Relaxed crystal structures

Mg2TiO4 (Cmmm), relaxed in r2SCAN+U:
{"group": "Cmmm", "cell": {"a": 5.963, "b": 8.515, "c": 2.968}, "sites": [["Ti", "2a", 0, 0, 0], ["Mg", "4f", 0.25, 0.25, 0.5], ["O", "4i", 0, 0.2292, 0], ["O", "4h", 0.2159, 0, 0.5]]}
